Relaxed surfaces of TiNb3S6 (P6322)

Miller indices refer to the conventional cell with roughly a = 5.8 Å, c = 12.4 Å. A slab's termination, or an adsorbate's site, needn't be the most stable one. Unless it was free, the lattice is the bulk crystal's, which may come from another functional.

A (0001) slab (6 Nb, 12 S and 2 Ti atoms, net moment 3.3 μB), relaxed in r2SCAN with the first 10 atoms held:
20
Lattice="5.7942 0 0 -2.898 5.0174 0 0 0 25.7506" pbc="T T F"
Nb 2.891 1.669 10.548
Nb 0 3.339 10.496
Nb 2.894 5.014 10.522
S 0.952 1.67 12.097
S -1.925 3.35 12.096
S 0.965 5 12.09
Ti 0.002 3.344 13.654
S -0.951 1.681 15.218
S 1.926 3.358 15.212
S -0.968 5.009 15.212
Ti 2.891 1.671 7.49
S 3.866 0.003 8.943
S 0.964 1.659 8.944
S 3.852 3.344 8.945
Nb 0.002 0 16.792
Nb 2.897 1.674 16.784
Nb 0.003 3.348 16.814
S 1.929 0.01 18.332
S 4.823 1.667 18.333
S 1.943 3.342 18.335
